Relaxed crystal structures

UNTe (P4/nmm), relaxed in r2SCAN+rVV10:
{"group": "P4/nmm", "origin": 2, "cell": {"a": 3.868, "c": 8.177}, "sites": [["U", "2c", 0.25, 0.25, 0.143], ["N", "2a", 0.75, 0.25, 0], ["Te", "2c", 0.25, 0.25, 0.6498]]}

ThUTe (P4mm), relaxed in r2SCAN+rVV10:
{"group": "P4mm", "cell": {"a": 3.738, "c": 11.466}, "sites": [["Th", "1a", 0, 0, 0], ["Te", "1b", 0.5, 0.5, 0.1951], ["Th", "1a", 0, 0, 0.3638], ["Te", "1b", 0.5, 0.5, 0.5301], ["U", "1a", 0, 0, 0.7123], ["U", "1b", 0.5, 0.5, 0.7987]]}

NiThTe (Pnma), relaxed in r2SCAN+rVV10:
{"group": "Pnma", "cell": {"a": 8.872, "b": 4.138, "c": 7.494}, "sites": [["Th", "4c", -0.0102, 0.25, 0.7808], ["Ni", "4c", 0.3161, 0.25, 0.405], ["Te", "4c", 0.2767, 0.25, 0.0698]]}

FeThTe (Pnma), no spin, relaxed in r2SCAN+rVV10:
{"group": "Pnma", "cell": {"a": 8.457, "b": 4.708, "c": 6.79}, "sites": [["Th", "4c", 0.0029, 0.25, 0.7072], ["Fe", "4c", 0.203, 0.25, 0.4997], ["Te", "4c", 0.214, 0.25, 0.1178]]}

LuHfTe (I4/mmm), relaxed in r2SCAN+rVV10:
{"group": "I4/mmm", "cell": {"a": 4.157, "c": 16.066}, "sites": [["Hf", "4c", 0, 0.5, 0], ["Lu", "4e", 0, 0, 0.3235], ["Te", "4e", 0, 0, 0.1354]]}

HfNTe (P4/nmm), relaxed in r2SCAN+rVV10:
{"group": "P4/nmm", "origin": 2, "cell": {"a": 3.63, "c": 9.817}, "sites": [["Hf", "2c", 0.25, 0.25, 0.1038], ["N", "2a", 0.75, 0.25, 0], ["Te", "2c", 0.25, 0.25, 0.6775]]}

UGeTe (I4/mmm), relaxed in r2SCAN+rVV10:
{"group": "I4/mmm", "cell": {"a": 4.112, "c": 17.815}, "sites": [["Ge", "4c", 0, 0.5, 0], ["U", "4e", 0, 0, 0.1234], ["Te", "4e", 0, 0, 0.3126]]}
